Relaxed surfaces of Mg7Rb2Ga4Ba2F24 (P-3m1)

Miller indices refer to the conventional cell with roughly a = 5.7 Å, c = 18.6 Å. A slab's termination, or an adsorbate's site, needn't be the most stable one. Unless it was free, the lattice is the bulk crystal's, which may come from another functional.

A (0001) slab (2 Ba, 24 F, 4 Ga, 7 Mg and 2 Rb atoms), relaxed in r2SCAN:
39
Lattice="5.7019 0 0 -2.851 4.938 0 0 0 32.2818" pbc="T T F"
F 1.397 0.807 8.108
F 4.305 0.807 8.108
Ba 0 3.292 8.073
F 2.851 3.325 8.108
Mg 0 0 9.275
Ga 2.851 1.646 9.737
F 0 1.729 10.254
F -1.353 4.073 10.254
F 1.353 4.073 10.254
Mg 0 3.292 11.553
F -1.403 2.482 12.681
F 1.403 2.482 12.681
F 0 4.912 12.681
Ga 0 0 12.814
Mg 2.851 1.646 13.722
F 1.406 0.812 14.941
F 4.296 0.812 14.941
F 2.851 3.315 14.941
Rb 0 3.292 15
Mg 0 0 16.141
F 0 1.623 17.341
Rb 2.851 1.646 17.282
F -1.445 4.126 17.341
F 1.445 4.126 17.341
Mg 0 3.292 18.56
Ga 0 0 19.467
F 2.851 0.026 19.601
F 1.448 2.456 19.601
F 4.254 2.456 19.601
Mg 2.851 1.646 20.729
F 1.498 0.865 22.027
F 4.204 0.865 22.027
F 2.851 3.209 22.027
Ga 0 3.292 22.545
Mg 0 0 23.007
F 0 1.613 24.173
Ba 2.851 1.646 24.209
F -1.454 4.131 24.173
F 1.454 4.131 24.173

A (01-13) slab (6 Ba, 72 F, 12 Ga, 21 Mg and 6 Rb atoms), relaxed in r2SCAN with the first 45 atoms held:
117
Lattice="5.7019 0 0 -2.851 23.6457 0 0 0 27.4464" pbc="T T F"
F 1.372 7.128 11.824
F 4.33 7.128 11.824
Mg 2.851 8.461 11.847
F 1.414 9.846 11.799
F 4.288 9.846 11.799
Mg 0 5.655 11.991
Mg 2.851 2.901 12.093
F 1.409 4.256 12.072
F 4.293 4.256 12.072
F 1.409 1.441 12.198
F 4.293 1.441 12.198
Mg 0 0 12.313
F -1.442 22.205 12.427
F 1.442 22.205 12.427
Mg 0 20.744 12.533
Mg 2.851 17.991 12.635
F -1.442 19.39 12.554
F 1.442 19.39 12.554
F -1.437 13.8 12.827
F 1.437 13.8 12.827
Mg 0 15.185 12.778
F -1.479 16.518 12.802
F 1.479 16.518 12.802
Ga 0 8.907 13.601
Ba 2.851 11.54 13.596
F 0 11.38 13.707
F 2.851 8.733 13.82
F 0 5.785 13.974
F 2.851 3.006 14.145
Ga 2.851 5.714 14.056
Rb 0 2.957 14.159
F 0 0.088 14.33
Rb 2.851 0.136 14.315
Ga 2.851 21.026 14.419
F 0 20.955 14.501
F 2.851 18.007 14.655
F 0 15.359 14.767
Ba 2.851 15.199 14.879
Ga 0 17.833 14.874
F -1.437 12.94 15.648
F 1.437 12.94 15.648
F 1.479 10.221 15.672
F 4.223 10.221 15.672
Mg 0 11.555 15.696
Mg 2.851 8.748 15.84
F 0.008 6.833 7.665
F 1.484 3.897 7.87
F 4.235 3.884 7.885
F 1.444 1.103 8.139
Mg 0.008 5.03 8.139
F 4.31 1.143 8.194
Mg 2.835 2.535 8.204
F -1.43 21.934 8.293
F 1.433 21.971 8.293
Mg 2.866 23.376 8.342
F 1.36 16.321 8.507
F 1.42 19.136 8.454
Mg 0.02 20.571 8.54
F -1.376 19.079 8.581
F -1.394 16.395 8.672
Mg 2.749 17.662 8.733
F -1.399 13.525 8.838
F 1.372 13.5 8.861
Mg -0.004 14.951 8.869
F 1.433 10.819 9.04
F 4.273 10.831 9.037
Mg 2.848 12.139 9.005
Ba -0.003 8.685 9.463
F 2.851 8.067 9.865
F -0.013 5.57 9.998
F 3.002 2.651 10.143
Ga 2.844 5.966 10.079
Ga -0.224 2.528 10.186
Ga -0.275 17.844 10.251
Rb -0.019 23.479 10.266
F 2.838 23.545 10.314
Rb 2.837 20.656 10.446
F -0.004 20.705 10.488
F 2.95 17.862 10.641
F -0.003 14.914 10.814
Ba -0.001 12.096 10.941
F 2.851 12.376 10.951
Ga 2.838 14.711 11.086
F 1.451 7.338 15.863
F 4.197 7.325 15.935
F 1.432 4.521 16.035
Mg -0.01 6.023 15.987
Mg 2.837 3.116 16.142
F 4.229 4.534 16.083
F 1.5 1.606 16.224
F 4.307 1.708 16.274
Mg 5.666 0.25 16.375
F 1.414 22.499 16.447
F -1.429 19.683 16.54
Mg 0.035 21.094 16.466
F -1.492 22.424 16.493
Mg 2.87 18.295 16.647
F -1.385 16.914 16.722
F 1.365 19.626 16.66
F 1.463 16.889 16.764
Ga 2.845 12.252 17.454
F 2.841 14.321 17.494
Ba 0.004 14.574 17.474
F 0.12 11.859 17.628
F 2.466 8.893 17.797
F 0.023 6.006 17.947
Ga 0.533 9.283 18.016
F 2.679 3.07 18.129
Rb 2.856 6.133 18.109
F 0.401 0.602 18.298
Rb -0.144 3.333 18.314
Ga 2.451 0.812 18.382
F -0.343 20.968 18.473
Ga -2.385 21.228 18.482
F 2.986 18.579 18.604
Ba 0.063 18.291 18.659
F 0.022 16.016 19.455

A (01-11) slab (6 Ba, 72 F, 12 Ga, 21 Mg and 6 Rb atoms), relaxed in r2SCAN with the first 48 atoms held:
117
Lattice="5.7019 0 0 -2.851 19.08 0 0 0 30.2093" pbc="T T F"
Mg 2.851 17.614 12.227
Ga 2.851 4.525 12.326
F 0 4.623 12.28
F -1.409 18.993 12.72
F 1.409 18.993 12.72
F 0 14.254 13.064
Mg 2.851 1.278 13.196
Ga 0 7.63 13.199
Ga 2.851 14.006 13.194
F 2.851 7.382 13.329
F 1.442 2.643 13.673
F 4.26 2.643 13.673
F 2.851 17.013 14.112
Ga 0 17.111 14.066
Mg 0 4.022 14.165
F 0 9.85 14.294
Ba 2.851 10.042 14.256
F -1.437 12.419 14.464
F 1.437 12.419 14.464
F 1.442 5.269 14.693
F 4.26 5.269 14.693
Mg 0 13.706 14.979
F 2.851 0.545 15.077
Rb 0 0.595 15.083
Mg 2.851 6.582 15.183
F -1.479 14.917 15.538
F 1.479 14.917 15.538
F 1.479 7.997 15.624
F 4.223 7.997 15.624
Mg 2.851 16.332 15.979
Rb 2.851 3.239 16.079
F 0 3.289 16.085
Mg 0 9.208 16.184
F -1.442 17.645 16.47
F 1.442 17.645 16.47
F -1.437 10.495 16.698
F 1.437 10.495 16.698
Ba 2.851 12.872 16.906
F 0 13.064 16.869
Mg 0 18.892 16.997
Ga 0 5.803 17.096
F 2.851 5.901 17.05
F 1.409 1.191 17.49
F 4.293 1.191 17.49
F 2.851 15.532 17.834
Mg 0 2.556 17.966
Ga 2.851 8.908 17.968
Ga 0 15.284 17.964
F 2.028 17.893 7.804
Ga 0.795 12.388 8.025
F 2.566 13.089 8.392
Ga 3.2 6.251 8.51
Mg 5.548 0.309 8.65
F -0.471 6.397 8.698
Ga 2.443 15.892 8.736
F 1.397 1.387 8.8
F 4.119 1.499 8.848
F 0.538 15.705 9.339
F 3.025 8.225 9.414
Mg 2.743 2.702 9.513
Ba 0.004 8.905 9.568
F 1.429 11.169 9.632
F -1.321 11.086 9.841
F 1.344 4.005 9.85
F 4.155 4.023 9.857
Mg 2.979 12.412 10.201
Rb -0.043 18.265 10.16
Mg -0.064 5.293 10.393
F 2.832 18.516 10.361
F -1.286 13.647 10.748
F 1.248 6.74 10.813
F 1.451 13.585 10.872
F 4.099 6.436 10.998
Mg 0.061 15.042 11.188
F 2.802 1.945 11.31
Rb -0.039 2.019 11.365
Mg 2.82 7.852 11.405
F -1.365 16.403 11.663
F 1.461 9.225 11.816
F 1.378 16.414 11.794
F 4.34 9.063 11.86
Ba 0.027 11.667 12.133
F 2.915 11.738 12.106
F 0.018 8.639 18.076
F 4.261 3.837 18.498
F 1.386 3.907 18.468
Ga 2.866 18.281 18.509
F -0.04 18.349 18.843
Mg 2.877 5.292 18.931
F 2.868 11.162 18.955
Ba 0.012 11.251 19.034
F 1.396 13.743 19.205
F -1.386 13.757 19.23
F 4.449 6.451 19.364
F 1.564 6.674 19.453
F -0.003 1.718 19.82
Mg -0.007 7.875 19.937
Mg 2.85 14.987 19.882
Rb 2.825 2.008 20.108
F 4.295 9.244 20.338
F 1.461 9.254 20.34
F 1.313 16.177 20.365
F -1.331 16.153 20.452
Mg -0.018 17.569 20.576
F 2.71 4.725 20.811
Mg 2.877 10.591 20.817
Rb -0.174 4.473 21.244
F -1.37 11.729 21.32
F 1.407 11.71 21.321
F -1.335 18.775 21.341
F 1.301 18.759 21.332
Mg -0.024 0.718 21.498
Ga 2.417 6.973 21.637
Ba 0.05 13.853 21.593
F 0.409 7.087 21.701
F 2.754 14.3 21.676
F -0.101 2.156 22.591

A (01-12) slab (6 Ba, 72 F, 12 Ga, 21 Mg and 6 Rb atoms), relaxed in r2SCAN with the first 39 atoms held:
117
Lattice="5.7019 0 0 0 20.9093 0 0 0 28.602" pbc="T T F"
F 0 4.949 12.302
Rb 2.851 4.899 12.308
F 2.851 7.713 12.646
Ga 0 7.628 12.713
Ga 2.851 10.85 12.854
F 0 10.638 13.037
F 1.414 15.802 12.994
F 4.288 15.802 12.994
Mg 2.851 17.172 13.201
Ba 0 13.439 13.334
F 2.851 13.261 13.414
F 1.372 18.478 13.47
F 4.33 18.478 13.47
Mg 0 19.957 13.576
F 1.409 0.437 13.754
F 4.293 0.437 13.754
Mg 2.851 1.772 13.983
F 1.409 3.227 14.148
F 4.293 3.227 14.148
Mg 0 4.665 14.301
F 1.409 6.102 14.454
F 4.293 6.102 14.454
Mg 2.851 7.557 14.619
F 1.409 8.892 14.848
F 4.293 8.892 14.848
Mg 0 10.282 15.026
F 1.372 11.761 15.132
F 4.33 11.761 15.132
F 2.851 16.977 15.188
Ba 0 16.799 15.268
Mg 2.851 13.067 15.401
F 1.414 14.437 15.608
F 4.288 14.437 15.608
F 0 19.6 15.565
Ga 2.851 19.389 15.748
Ga 0 1.702 15.889
F 2.851 1.617 15.956
F 0 4.38 16.3
Rb 2.851 4.43 16.294
Rb 0 2.593 7.776
F 2.851 2.867 7.999
Ga 2.851 4.998 8.336
F 0 5.181 8.321
F 1.424 13.535 8.737
F 4.278 13.535 8.737
Ga 0 8.429 8.779
F 2.851 8.686 8.769
Mg 0 14.825 8.945
F 0 10.656 9.043
Ba 2.851 11.283 9.004
F 1.47 16.215 9.061
F 4.232 16.215 9.061
Mg 2.851 17.673 9.332
F 1.451 19.038 9.262
F 4.251 19.038 9.262
F 1.376 0.869 9.667
F 4.326 0.869 9.667
Mg 0 20.246 9.717
Mg 2.851 2.234 9.878
F 1.467 3.729 10.123
F 4.235 3.729 10.123
Mg 0 5.198 10.236
F 1.416 6.598 10.456
F 4.286 6.598 10.456
Mg 2.851 7.978 10.637
Ba 2.851 14.501 10.807
F 1.421 9.376 10.87
F 4.281 9.376 10.87
F 0 14.726 10.902
Mg 0 10.72 11.059
F 1.432 12.09 11.218
F 4.269 12.09 11.218
F 2.851 17.286 11.234
Ga 0 17.006 11.428
Ga 2.851 20.362 11.542
F 0 20.2 11.629
F 2.851 1.921 11.897
Rb 0 2.103 11.914
Rb 0 7.226 16.688
F 2.851 7.408 16.705
F 0 10.038 16.973
Ga 2.851 9.877 17.06
Ga 0 13.232 17.174
F 2.851 12.952 17.368
F 1.432 18.149 17.384
F 4.269 18.149 17.384
Mg 0 19.518 17.543
F 0 15.513 17.699
F 1.421 20.863 17.732
F 4.281 20.863 17.732
Ba 2.851 15.738 17.795
Mg 2.851 1.351 17.965
F 1.416 2.731 18.146
F 4.286 2.731 18.146
Mg 0 4.132 18.366
F 1.467 5.6 18.479
F 4.235 5.6 18.479
Mg 2.851 7.095 18.724
F 1.376 8.46 18.935
F 4.326 8.46 18.935
Mg 0 9.992 18.885
F 1.451 11.201 19.34
F 4.251 11.201 19.34
Mg 2.851 12.565 19.27
F 1.47 14.023 19.541
F 4.232 14.023 19.541
Ba 2.851 18.955 19.598
F 0 19.583 19.559
Mg 0 15.414 19.657
F 2.851 0.643 19.833
Ga 0 0.9 19.823
F 1.424 16.703 19.865
F 4.278 16.703 19.865
F 0 4.148 20.281
Ga 2.851 4.331 20.266
F 2.851 6.462 20.603
Rb 0 6.737 20.826
